Relaxed surfaces of TbAlGe2O7 (P21/c)

Miller indices refer to the conventional cell with roughly a = 7.2 Å, b = 6.5 Å, c = 12.7 Å, beta = 117.6°. A slab's termination, or an adsorbate's site, needn't be the most stable one. Unless it was free, the lattice is the bulk crystal's, which may come from another functional.

A (100) slab with OH added as an adsorbate (8 Al, 16 Ge, 1 H, 57 O and 8 Tb atoms, net moment 1 μB), relaxed in r2SCAN with the first 44 atoms held:
90
Lattice="6.4836 0 0 0 12.5798 0 0 0 27.8805" pbc="T T F"
O 5.694 3.818 6.56
O 4.032 10.108 6.56
O 2.903 5.11 7.36
O 0.339 11.4 7.36
O 5.242 0.83 7.488
O 4.484 7.12 7.488
Ge 4.35 4.107 7.59
Ge 5.375 10.397 7.59
O 2.305 0.182 7.704
O 0.937 6.472 7.704
Al 0.459 0.506 7.875
O 3.212 2.753 7.937
Al 2.783 6.796 7.875
O 0.029 9.043 7.937
Tb 0.894 4.098 7.962
Tb 2.348 10.388 7.962
Ge 3.722 1.083 8.264
Ge 6.003 7.373 8.264
O 0.715 1.888 8.997
O 5.244 4.646 8.995
O 2.527 8.178 8.997
O 4.482 10.936 8.995
O 3.878 0.938 10.019
O 5.847 7.228 10.019
O 1.089 4.592 10.118
O 2.153 10.882 10.118
Ge 0.54 1.781 10.752
Ge 2.702 8.071 10.752
O 0.001 0.077 11.028
O 3.241 6.367 11.028
Tb 5.484 5.117 11.148
Tb 4.241 11.406 11.148
O 5.657 2.733 11.237
O 4.068 9.023 11.237
Al 3.833 2.144 11.337
Al 5.893 8.433 11.337
O 3.553 3.908 11.438
Ge 2.192 4.971 11.373
O 6.172 10.198 11.438
Ge 1.05 11.26 11.373
O 1.989 1.868 11.703
O 1.253 8.158 11.703
O 0.993 5.252 12.642
O 2.248 11.542 12.642
O 5.499 7.334 12.732
O 4.232 1.05 12.759
O 5.232 4.404 13.68
O 4.484 10.729 13.673
Ge 5.424 1.316 14.044
O 0.315 2.359 13.958
Al 0.588 4.126 14.019
Ge 4.288 7.613 13.991
O 2.929 8.684 13.97
O 2.415 3.533 14.117
Al 2.646 10.444 14.064
Tb 2.255 1.165 14.229
O 3.227 6.211 14.207
Tb 1.005 7.455 14.204
O 0.823 9.847 14.188
O 6.475 12.495 14.387
Ge 3.757 4.534 14.598
Ge 5.923 10.791 14.646
O 5.391 7.998 15.245
O 4.325 1.682 15.306
O 0.694 5.38 15.281
O 2.6 11.622 15.41
O 3.866 4.44 16.336
O 2.036 1.659 16.424
O 1.221 7.722 16.435
O 5.681 10.669 16.391
Ge 0.451 5.245 17.007
O 6.361 3.545 17.093
Ge 2.697 11.427 17.171
Tb 4.066 2.354 17.443
Tb 5.484 8.407 17.423
O 3.18 9.72 17.466
Al 5.911 12.047 17.517
Ge 0.919 2.225 17.612
O 5.568 6.145 17.589
Al 3.79 5.526 17.811
Ge 2.075 8.336 17.836
O 4.087 12.326 17.796
O 6.018 1.198 17.908
O 1.154 11.765 17.892
O 1.901 5.223 17.995
O 3.484 7.292 18.136
O 0.702 8.714 18.802
O 2.08 2.662 18.856
O 4.213 4.198 18.946
H 3.528 4.035 19.602

A (100) slab (8 Al, 16 Ge, 56 O and 8 Tb atoms), relaxed in r2SCAN with the first 44 atoms held:
88
Lattice="6.4836 0 0 0 12.5798 0 0 0 27.8805" pbc="T T F"
O 5.694 3.818 6.56
O 4.032 10.108 6.56
O 2.903 5.11 7.36
O 0.339 11.4 7.36
O 5.242 0.83 7.488
O 4.484 7.12 7.488
Ge 4.35 4.107 7.59
Ge 5.375 10.397 7.59
O 2.305 0.182 7.704
O 0.937 6.472 7.704
Al 0.459 0.506 7.875
O 3.212 2.753 7.937
Al 2.783 6.796 7.875
O 0.029 9.043 7.937
Tb 0.894 4.098 7.962
Tb 2.348 10.388 7.962
Ge 3.722 1.083 8.264
Ge 6.003 7.373 8.264
O 0.715 1.888 8.997
O 5.244 4.646 8.995
O 2.527 8.178 8.997
O 4.482 10.936 8.995
O 3.878 0.938 10.019
O 5.847 7.228 10.019
O 1.089 4.592 10.118
O 2.153 10.882 10.118
Ge 0.54 1.781 10.752
Ge 2.702 8.071 10.752
O 0.001 0.077 11.028
O 3.241 6.367 11.028
Tb 5.484 5.117 11.148
Tb 4.241 11.406 11.148
O 5.657 2.733 11.237
O 4.068 9.023 11.237
Al 3.833 2.144 11.337
Al 5.893 8.433 11.337
O 3.553 3.908 11.438
Ge 2.192 4.971 11.373
O 6.172 10.198 11.438
Ge 1.05 11.26 11.373
O 1.989 1.868 11.703
O 1.253 8.158 11.703
O 0.993 5.252 12.642
O 2.248 11.542 12.642
O 4.235 1.038 12.739
O 5.491 7.327 12.738
O 5.231 4.421 13.674
O 4.495 10.712 13.678
O 0.312 2.382 13.944
O 2.932 8.671 13.943
Ge 5.435 1.318 14.006
Al 0.591 4.146 14.043
Ge 4.293 7.608 14.007
Al 2.651 10.436 14.043
O 2.416 3.556 14.143
O 0.827 9.846 14.142
Tb 2.243 1.174 14.232
Tb 1.001 7.462 14.229
O 3.243 6.212 14.347
O 0 12.503 14.35
Ge 3.782 4.508 14.626
Ge 5.945 10.798 14.628
O 4.332 1.697 15.262
O 5.396 7.985 15.262
O 0.636 5.351 15.361
O 2.606 11.642 15.361
O 2.003 1.644 16.387
O 3.964 4.403 16.38
O 1.242 7.935 16.382
O 5.771 10.692 16.382
Ge 0.483 5.206 17.116
Ge 2.764 11.497 17.115
Tb 4.141 2.192 17.418
O 6.457 3.536 17.447
Tb 5.594 8.481 17.417
O 3.275 9.827 17.44
Al 3.705 5.784 17.502
Al 6.027 12.074 17.506
O 5.551 6.107 17.679
O 4.182 12.397 17.675
Ge 1.112 2.182 17.794
Ge 2.138 8.473 17.787
O 2.004 5.457 17.889
O 1.245 11.749 17.891
O 6.148 1.179 18.024
O 3.585 7.469 18.014
O 2.458 2.473 18.82
O 0.796 8.763 18.819

A (100) slab (8 Al, 16 Ge, 56 O and 8 Tb atoms), relaxed in RPBE:
88
Lattice="6.5889 0 0 0 12.9359 0 0 0 28.1483" pbc="T T F"
O 5.785 3.863 7.759
O 4.098 10.331 7.759
O 2.938 5.163 8.619
O 0.357 11.631 8.619
O 5.321 0.742 8.745
O 4.562 7.21 8.745
Ge 4.414 4.126 8.808
Ge 5.469 10.594 8.808
O 2.343 0.1 8.953
O 0.951 6.568 8.953
O 3.266 2.735 9.146
O 0.029 9.203 9.146
Al 0.459 0.414 9.155
Tb 0.883 4.148 9.208
Al 2.835 6.882 9.155
Tb 2.412 10.616 9.208
Ge 3.777 1.041 9.534
Ge 6.106 7.509 9.534
O 5.338 4.646 10.244
O 4.545 11.114 10.244
O 0.721 1.83 10.276
O 2.573 8.298 10.276
O 3.919 0.876 11.334
O 5.964 7.344 11.334
O 1.107 4.64 11.383
O 2.187 11.108 11.383
Ge 0.537 1.707 12.064
Ge 2.758 8.175 12.064
O 3.295 6.428 12.341
O 0 12.896 12.341
Tb 5.579 5.101 12.4
Tb 4.304 11.569 12.4
O 5.74 2.695 12.546
O 4.144 9.163 12.546
Al 3.865 2.114 12.675
O 3.608 3.92 12.721
Ge 2.215 5.004 12.682
Al 6.019 8.582 12.675
O 6.275 10.388 12.721
Ge 1.079 11.472 12.682
O 1.99 1.865 13.05
O 1.304 8.333 13.05
O 0.957 5.293 13.931
O 2.338 11.761 13.931
O 4.251 1.175 14.218
O 5.632 7.643 14.218
O 5.285 4.603 15.098
O 4.598 11.071 15.098
O 0.314 2.548 15.427
O 2.981 9.016 15.427
Ge 5.51 1.464 15.466
Al 0.57 4.354 15.473
Ge 4.374 7.932 15.466
Al 2.724 10.822 15.473
O 2.445 3.773 15.602
O 0.849 10.241 15.602
Tb 2.285 1.367 15.748
Tb 1.01 7.835 15.748
O 0 0.04 15.807
O 3.294 6.508 15.807
Ge 3.831 4.761 16.084
Ge 6.052 11.229 16.084
O 4.402 1.828 16.766
O 0.625 5.592 16.815
O 5.482 8.296 16.766
O 2.67 12.06 16.815
O 2.044 1.822 17.904
O 4.016 4.638 17.873
O 1.251 8.29 17.904
O 5.868 11.106 17.873
Ge 0.483 5.427 18.614
Ge 2.811 11.895 18.614
Tb 4.177 2.32 18.94
Tb 5.706 8.788 18.94
O 6.56 3.733 19.002
Al 3.753 6.054 18.994
O 3.323 10.201 19.002
Al 6.13 12.522 18.994
O 5.638 6.368 19.195
O 4.246 12.836 19.195
Ge 1.12 2.342 19.34
Ge 2.175 8.81 19.34
O 2.026 5.726 19.404
O 1.268 12.194 19.404
O 6.232 1.305 19.529
O 3.651 7.773 19.529
O 2.491 2.605 20.39
O 0.804 9.073 20.39

A (100) slab with H added as an adsorbate (8 Al, 16 Ge, 1 H, 56 O and 8 Tb atoms), relaxed in RPBE with the first 66 atoms held:
89
Lattice="6.5889 0 0 0 12.9359 0 0 0 28.1483" pbc="T T F"
O 5.785 3.863 6.509
O 4.098 10.331 6.509
O 2.938 5.163 7.369
O 0.357 11.631 7.369
O 5.321 0.742 7.495
O 4.562 7.21 7.495
Ge 4.414 4.126 7.558
Ge 5.469 10.594 7.558
O 2.343 0.1 7.703
O 0.951 6.568 7.703
Al 0.459 0.414 7.905
O 3.266 2.735 7.896
Al 2.835 6.882 7.905
O 0.029 9.203 7.896
Tb 0.883 4.148 7.958
Tb 2.412 10.616 7.958
Ge 3.777 1.041 8.284
Ge 6.106 7.509 8.284
O 0.721 1.83 9.026
O 5.338 4.646 8.994
O 2.573 8.298 9.026
O 4.545 11.114 8.994
O 3.919 0.876 10.084
O 1.107 4.64 10.133
O 5.964 7.344 10.084
O 2.187 11.108 10.133
Ge 0.537 1.707 10.814
Ge 2.758 8.175 10.814
O 3.295 6.428 11.091
O 0 12.896 11.091
Tb 5.579 5.101 11.15
Tb 4.304 11.569 11.15
O 5.74 2.695 11.296
O 4.144 9.163 11.296
Al 3.865 2.114 11.425
Ge 2.215 5.004 11.432
Al 6.019 8.582 11.425
Ge 1.079 11.472 11.432
O 3.608 3.92 11.471
O 6.275 10.388 11.471
O 1.99 1.865 11.8
O 1.304 8.333 11.8
O 0.957 5.293 12.681
O 2.338 11.761 12.681
O 4.251 1.175 12.968
O 5.632 7.643 12.968
O 5.285 4.603 13.848
O 4.598 11.071 13.848
Ge 5.51 1.464 14.216
O 0.314 2.548 14.177
Al 0.57 4.354 14.223
Ge 4.374 7.932 14.216
O 2.981 9.016 14.177
Al 2.724 10.822 14.223
O 2.445 3.773 14.352
O 0.849 10.241 14.352
Tb 2.285 1.367 14.498
Tb 1.01 7.835 14.498
O 0 0.04 14.557
O 3.294 6.508 14.557
Ge 3.831 4.761 14.834
Ge 6.052 11.229 14.834
O 4.402 1.828 15.516
O 5.482 8.296 15.516
O 0.625 5.592 15.565
O 2.67 12.06 15.565
O 4.033 4.621 16.634
O 5.884 11.09 16.637
O 2.084 1.711 16.704
O 1.182 8.314 16.746
Ge 0.505 5.424 17.373
Ge 2.815 11.945 17.371
Tb 5.648 8.832 17.612
Tb 4.24 2.308 17.69
O 3.4 10.207 17.697
O 0.008 3.716 17.752
Al 3.794 5.998 17.791
Al 6.135 12.471 17.826
O 5.668 6.385 17.977
Ge 2.284 8.822 18.018
O 4.267 12.832 18.011
Ge 1.171 2.337 18.108
O 2.043 5.772 18.178
O 6.303 1.265 18.301
O 3.698 7.759 18.294
O 1.258 11.97 18.292
O 2.554 2.643 19.138
O 0.941 9.293 19.231
H 1.064 10.272 19.334

A (100) slab (8 Al, 16 Ge, 56 O and 8 Tb atoms), relaxed in r2SCAN:
88
Lattice="6.4796 0 0 0 12.6028 0 0 0 27.8936" pbc="T T F"
O 5.688 3.824 7.816
O 4.031 10.125 7.816
O 2.9 5.12 8.621
O 0.34 11.421 8.621
O 5.239 0.832 8.744
O 4.48 7.134 8.744
Ge 4.346 4.113 8.847
Ge 5.373 10.415 8.847
O 2.304 0.184 8.959
O 0.936 6.485 8.959
Al 0.459 0.506 9.132
Al 2.78 6.808 9.132
O 3.21 2.758 9.194
Tb 0.892 4.105 9.22
O 0.03 9.06 9.194
Tb 2.348 10.406 9.22
Ge 3.72 1.087 9.52
Ge 6 7.388 9.52
O 0.715 1.89 10.254
O 5.241 4.653 10.251
O 2.524 8.191 10.254
O 4.479 10.955 10.251
O 3.876 0.939 11.275
O 5.844 7.241 11.275
O 1.087 4.603 11.374
O 2.153 10.904 11.374
Ge 0.538 1.781 12.009
Ge 2.702 8.082 12.009
O 0 0.075 12.285
O 3.239 6.377 12.285
Tb 5.481 5.124 12.404
Tb 4.239 11.426 12.404
O 5.654 2.735 12.493
O 4.066 9.037 12.493
Al 3.829 2.147 12.593
Ge 2.191 4.979 12.629
Al 5.89 8.448 12.593
Ge 1.049 11.28 12.629
O 3.55 3.913 12.689
O 6.169 10.214 12.689
O 1.987 1.871 12.961
O 1.253 8.172 12.961
O 0.992 5.26 13.897
O 2.248 11.561 13.897
O 4.232 1.041 13.996
O 5.488 7.343 13.996
O 5.226 4.431 14.933
O 4.493 10.732 14.933
O 0.31 2.389 15.204
O 2.93 8.69 15.204
Ge 5.431 1.322 15.265
Al 0.589 4.155 15.301
Ge 4.289 7.624 15.265
Al 2.651 10.456 15.301
O 2.414 3.566 15.4
O 0.826 9.867 15.4
Tb 2.241 1.177 15.49
Tb 0.999 7.478 15.49
O 3.24 6.226 15.608
O 0 12.528 15.608
Ge 3.777 4.521 15.885
Ge 5.942 10.822 15.885
O 4.327 1.699 16.52
O 5.393 8 16.52
O 0.636 5.362 16.618
O 2.604 11.664 16.618
O 2.001 1.648 17.642
O 3.955 4.412 17.639
O 1.239 7.95 17.642
O 5.764 10.713 17.639
Ge 0.48 5.214 18.373
Ge 2.76 11.516 18.373
Tb 4.132 2.196 18.674
O 6.449 3.543 18.7
Tb 5.587 8.498 18.674
O 3.27 9.845 18.7
Al 3.699 5.795 18.762
Al 6.02 12.097 18.762
O 5.544 6.117 18.934
O 4.176 12.419 18.934
Ge 1.106 2.188 19.046
Ge 2.134 8.489 19.046
O 1.999 5.469 19.15
O 1.241 11.771 19.15
O 6.14 1.182 19.272
O 3.579 7.483 19.272
O 2.449 2.477 20.077
O 0.791 8.779 20.077

A (10-1) slab (8 Al, 16 Ge, 56 O and 8 Tb atoms), relaxed in r2SCAN:
88
Lattice="6.4796 0 0 0 11.1921 0 0 0 30.438" pbc="T T F"
O 1.018 8.08 7.813
O 4.357 8.218 7.867
Al 2.678 8.054 8.446
O 0.549 4.975 8.594
Ge 5.959 8.441 8.606
O 4.096 0.712 8.807
O 6.313 10.062 9.285
O 3.455 4.204 9.35
Ge 1.944 4.946 9.593
Ge 5.408 0.31 9.837
O 2.696 6.68 9.766
O 2.551 9.157 9.841
Tb 5.361 5.054 9.993
O 5.775 7.385 10.042
Tb 2.41 0.207 10.112
O 0.354 1.311 10.239
O 1.017 4.443 11.09
Ge 2.56 7.955 11.133
O 4.502 0.063 11.325
O 2.424 2.127 11.304
O 5.275 3.123 11.365
Al 0.64 2.667 11.46
Al 5.815 7.742 11.798
O 1.191 7.346 11.992
O 3.999 8.222 12.056
Ge 3.819 2.631 12.202
O 2.158 10.429 12.18
O 5.406 6.013 12.298
O 6.114 9.183 12.823
O 3.253 4.195 12.908
O 0.7 2.867 13.262
Tb 4.225 10.342 13.338
Ge 1.02 10.06 13.41
Tb 0.95 5.272 13.533
O 4.03 1.567 13.573
Ge 4.251 5.495 13.557
O 0.005 0.195 13.983
O 2.868 6.373 14.102
Ge 0.574 1.784 14.632
O 2.22 9.547 14.615
O 5.379 5.142 14.781
O 0.757 7.303 14.805
O 4.426 8.261 15.006
Al 2.58 7.822 15.098
Al 3.9 1.763 15.34
O 2.053 1.323 15.432
O 5.722 2.282 15.633
O 1.1 4.442 15.657
O 4.26 0.037 15.823
Ge 5.906 7.8 15.806
O 3.611 3.212 16.336
O 6.474 9.389 16.455
Ge 2.228 4.09 16.881
Tb 5.53 4.313 16.905
O 2.45 8.018 16.865
Ge 5.459 10.716 17.028
Tb 2.254 10.434 17.1
O 5.78 6.717 17.176
O 3.226 5.39 17.53
O 0.365 0.402 17.615
O 1.074 3.571 18.14
Ge 2.661 6.954 18.236
O 4.321 10.347 18.258
O 2.481 1.362 18.382
O 5.289 2.238 18.446
Al 0.665 1.842 18.64
Al 5.84 6.917 18.978
O 1.205 6.461 19.073
O 4.055 7.457 19.134
O 1.978 9.521 19.113
Ge 3.92 1.629 19.305
O 5.463 5.141 19.348
O 6.125 8.273 20.199
Tb 4.07 9.377 20.326
O 0.705 2.199 20.396
Tb 1.119 4.53 20.445
O 3.928 0.427 20.597
Ge 1.072 9.274 20.6
O 3.784 2.904 20.672
Ge 4.535 4.638 20.845
O 3.025 5.38 21.088
O 0.167 10.715 21.153
O 2.383 8.872 21.631
Ge 0.52 1.144 21.832
O 5.93 4.61 21.844
Al 3.802 1.53 21.992
O 2.122 1.366 22.571
O 5.461 1.504 22.625

A (10-4) slab (16 Al, 32 Ge, 112 O and 16 Tb atoms), relaxed in r2SCAN with the first 80 atoms held:
176
Lattice="6.4796 0 0 0 25.3635 0 0 0 28.2967" pbc="T T F"
O 3.59 7.174 11.826
O 6.13 19.856 11.826
Al 0.643 4.524 11.935
Al 2.597 17.206 11.935
O 4.001 2.184 12.077
Tb 0.948 10.656 12.129
O 5.468 12.113 12.071
O 5.718 14.865 12.077
Tb 2.292 23.338 12.129
O 4.251 24.794 12.071
Ge 3.811 3.909 12.299
O 5.278 4.845 12.256
Ge 4.262 10.83 12.265
Ge 5.908 16.591 12.299
O 4.441 17.526 12.256
Ge 5.458 23.512 12.265
O 1.116 8.439 12.549
O 2.124 21.12 12.549
O 5.363 9.57 12.599
O 4.356 22.252 12.599
Ge 0.571 1.418 12.849
Ge 2.668 14.1 12.849
O 2.038 0.482 12.892
Ge 2.218 7.179 12.883
O 1.201 13.164 12.892
Ge 1.022 19.86 12.883
Tb 5.532 7.353 13.019
Tb 4.187 20.035 13.019
O 0.761 3.143 13.071
O 1.012 5.896 13.077
O 2.479 15.825 13.071
O 2.228 18.578 13.077
Al 3.882 0.803 13.213
Al 5.837 13.485 13.213
O 2.89 10.834 13.322
O 0.35 23.516 13.322
O 5.709 0.866 13.805
O 4.011 13.547 13.805
O 3.242 4.17 13.987
O 6.477 16.852 13.987
O 3.237 7.385 14.309
O 0.003 20.067 14.309
O 0.771 10.689 14.492
O 2.469 23.371 14.492
O 3.59 0.721 14.975
O 6.13 13.403 14.975
Al 2.597 10.752 15.084
Al 0.643 23.434 15.084
O 5.468 5.659 15.22
O 5.718 8.412 15.226
O 4.251 18.341 15.22
O 4.001 21.094 15.226
Tb 0.948 4.202 15.278
Tb 2.292 16.884 15.278
Ge 4.262 4.377 15.414
Ge 5.908 10.137 15.448
O 4.441 11.073 15.405
Ge 5.458 17.058 15.414
Ge 3.811 22.819 15.448
O 5.278 23.755 15.405
O 1.116 1.985 15.698
O 5.363 3.117 15.747
O 2.124 14.667 15.698
O 4.356 15.798 15.747
Ge 2.218 0.725 16.032
O 1.201 6.71 16.04
Ge 2.668 7.646 15.997
Ge 1.022 13.407 16.032
O 2.038 19.392 16.04
Ge 0.571 20.328 15.997
Tb 5.532 0.899 16.167
O 2.479 9.372 16.22
O 2.228 12.124 16.225
Tb 4.187 13.581 16.167
O 0.761 22.053 16.22
O 1.012 24.806 16.225
Al 5.837 7.031 16.362
Al 3.882 19.713 16.362
O 2.89 4.381 16.471
O 0.35 17.063 16.471
O 0.408 4.637 7.763
O 2.832 17.318 7.763
O 2.318 10.641 8.175
O 0.922 23.323 8.175
O 5.447 11.116 8.632
O 4.272 23.797 8.632
O 6.103 0.483 8.76
O 3.617 13.164 8.76
Ge 5.609 4.485 8.91
Al 0.727 10.879 8.904
Ge 4.111 17.167 8.91
Al 2.513 23.56 8.904
O 4.482 3.143 9.048
Tb 2.258 4.302 9.044
Ge 3.851 10.378 9.015
O 5.237 15.824 9.048
Tb 0.982 16.984 9.044
Ge 5.869 23.06 9.015
O 4.265 5.687 9.061
O 4.188 8.684 9.136
O 5.455 18.369 9.061
O 5.531 21.366 9.136
O 2.175 2.058 9.299
O 1.065 14.739 9.299
Ge 1.005 0.842 9.698
O 2.059 6.921 9.711
Ge 2.234 13.523 9.698
O 1.181 19.602 9.711
Tb 4.314 1.12 9.896
Tb 5.405 13.802 9.896
Al 3.969 7.184 9.985
O 0.969 12.258 10.019
Al 5.75 19.866 9.985
O 2.271 24.94 10.019
O 0.7 9.566 10.101
O 2.54 22.248 10.101
O 0.309 4.341 10.243
Ge 0.764 7.871 10.229
O 2.931 17.023 10.243
Ge 2.476 20.553 10.229
O 5.795 7.147 10.718
O 3.925 19.829 10.718
O 3.347 10.771 10.756
O 6.373 23.453 10.756
O 0.027 1.218 11.165
O 3.213 13.9 11.165
O 2.479 4.464 11.345
O 0.761 17.146 11.345
O 4.001 7.091 16.952
O 5.719 19.773 16.952
O 6.452 10.337 17.131
O 3.267 23.019 17.131
O 3.133 0.784 17.541
O 0.107 13.466 17.541
O 0.685 4.408 17.579
O 2.555 17.09 17.579
Ge 5.716 3.684 18.067
O 6.171 7.214 18.054
Ge 4.003 16.366 18.067
O 3.549 19.895 18.054
O 5.78 1.989 18.196
O 3.939 14.671 18.196
Al 2.51 4.371 18.312
O 4.209 11.979 18.278
Al 0.73 17.053 18.312
O 5.511 24.661 18.278
Tb 2.165 10.435 18.401
Tb 1.075 23.117 18.401
O 4.421 4.635 18.586
Ge 5.474 10.713 18.599
O 5.299 17.316 18.586
Ge 4.245 23.395 18.599
O 4.305 9.498 18.998
O 5.415 22.179 18.998
O 2.291 2.871 19.161
O 2.215 5.868 19.235
O 1.997 8.412 19.249
O 0.948 15.553 19.161
O 1.025 18.549 19.235
O 1.243 21.094 19.249
Ge 2.629 1.177 19.282
Tb 4.222 7.253 19.253
Ge 0.611 13.859 19.282
Tb 5.498 19.935 19.253
Al 5.752 0.677 19.393
Ge 0.871 7.07 19.387
Al 3.967 13.358 19.393
Ge 2.369 19.752 19.387
O 0.377 11.072 19.537
O 2.863 23.754 19.537
O 1.032 0.44 19.665
O 2.207 13.121 19.665
O 4.161 0.914 20.122
O 5.558 13.596 20.122
O 6.072 6.919 20.534
O 3.648 19.6 20.534

A (101) slab (12 Al, 24 Ge, 84 O and 12 Tb atoms), relaxed in r2SCAN with the first 66 atoms held:
132
Lattice="6.4796 0 0 0 17.1908 0 0 0 30.734" pbc="T T F"
Tb 4.187 15.524 12.055
O 5.278 4.5 12.336
O 3.242 6.356 12.258
Ge 1.022 15.469 12.269
O 5.363 8.391 12.516
O 5.718 11.262 12.522
O 4.251 1.029 12.722
O 6.13 14.503 12.698
Al 0.643 4.334 12.758
Ge 2.668 12.276 12.913
O 4.011 13.373 13.035
O 2.469 3.818 13.053
Ge 3.811 4.915 13.175
Al 5.837 12.857 13.33
O 0.35 2.688 13.391
O 2.228 16.162 13.366
O 0.761 5.929 13.567
O 1.116 8.8 13.572
Ge 5.458 1.721 13.819
O 3.237 10.835 13.83
O 1.201 12.691 13.753
Tb 2.292 1.667 14.033
Tb 5.532 9.666 14.378
O 6.477 0.498 14.581
Ge 2.218 9.612 14.592
O 4.441 15.833 14.658
O 4.356 2.533 14.839
O 4.001 5.404 14.845
O 3.59 8.645 15.021
O 5.468 12.362 15.045
Al 2.597 15.667 15.081
Ge 0.571 6.418 15.236
O 5.709 7.516 15.358
O 0.771 15.151 15.376
Ge 5.908 16.248 15.498
Al 3.882 6.999 15.653
O 1.012 10.304 15.689
O 2.89 14.021 15.713
O 2.479 0.071 15.889
O 2.124 2.942 15.895
O 2.038 6.834 16.076
Ge 4.262 13.055 16.142
O 0.003 4.977 16.153
Tb 0.948 13 16.356
Tb 4.187 3.808 16.701
Ge 1.022 3.754 16.915
O 3.242 11.831 16.904
O 5.278 9.975 16.981
O 5.363 13.866 17.162
O 5.718 16.737 17.168
O 6.13 2.788 17.343
O 4.251 6.505 17.368
Al 0.643 9.81 17.404
Ge 2.668 0.561 17.559
O 4.011 1.658 17.681
O 2.469 9.293 17.699
Ge 3.811 10.39 17.821
Al 5.837 1.141 17.976
O 2.228 4.446 18.012
O 0.35 8.163 18.036
O 0.761 11.405 18.212
O 1.116 14.276 18.218
O 1.201 0.976 18.398
Ge 5.458 7.197 18.465
O 3.237 16.31 18.476
Tb 2.292 7.143 18.679
O 5.329 16.273 7.82
O 2.416 15.492 8.233
O 3.979 12.656 8.255
Al 0.578 16.016 8.328
O 0.321 14.21 8.421
O 0.745 3.948 8.788
Ge 3.96 16.099 8.842
Ge 5.367 13.32 8.988
O 0.935 0.297 9.127
O 3.384 5.509 9.401
Tb 2.213 13.378 9.424
Ge 2.136 4.36 9.728
O 4.452 14.595 9.911
Tb 5.366 4.455 9.958
O 6.425 12.284 9.974
O 3.369 3.072 10.127
O 4.435 10.276 10.169
O 3.847 17.096 10.253
O 5.611 6.778 10.465
O 0.906 9.769 10.56
Ge 0.523 0.979 10.659
O 5.626 2.049 10.66
Al 2.732 10.083 10.681
Ge 5.951 10.742 10.847
O 2.887 8.375 10.946
Al 3.767 1.574 10.975
O 1.043 4.953 11.121
O 2.503 11.794 11.22
O 2.125 14.673 11.194
Ge 4.338 7.476 11.411
O 6.414 16.666 11.55
O 1.973 1.325 11.577
Tb 0.959 7.363 11.744
Tb 5.521 15.303 18.99
O 4.507 4.15 19.157
O 0.066 6 19.184
Ge 2.142 15.191 19.323
O 4.354 7.993 19.54
O 3.976 10.872 19.514
O 5.437 0.522 19.613
Al 2.713 3.902 19.759
O 3.593 14.291 19.788
Ge 0.529 11.925 19.887
O 0.853 3.427 20.074
Ge 5.957 4.496 20.075
Al 3.748 12.583 20.053
O 5.574 12.897 20.174
O 0.868 15.889 20.269
O 2.633 5.571 20.481
O 3.11 2.404 20.607
O 2.044 12.391 20.565
Tb 1.113 1.021 20.776
O 2.028 8.072 20.823
O 0.055 10.382 20.76
Ge 4.343 1.115 21.006
Tb 4.267 9.289 21.31
O 3.096 17.157 21.333
O 5.545 5.179 21.607
Ge 1.112 9.346 21.746
O 5.734 1.527 21.946
Ge 2.52 6.567 21.892
O 6.159 8.457 22.313
Al 5.902 6.651 22.406
O 4.063 7.174 22.501
O 2.501 10.01 22.479
O 1.15 6.393 22.914
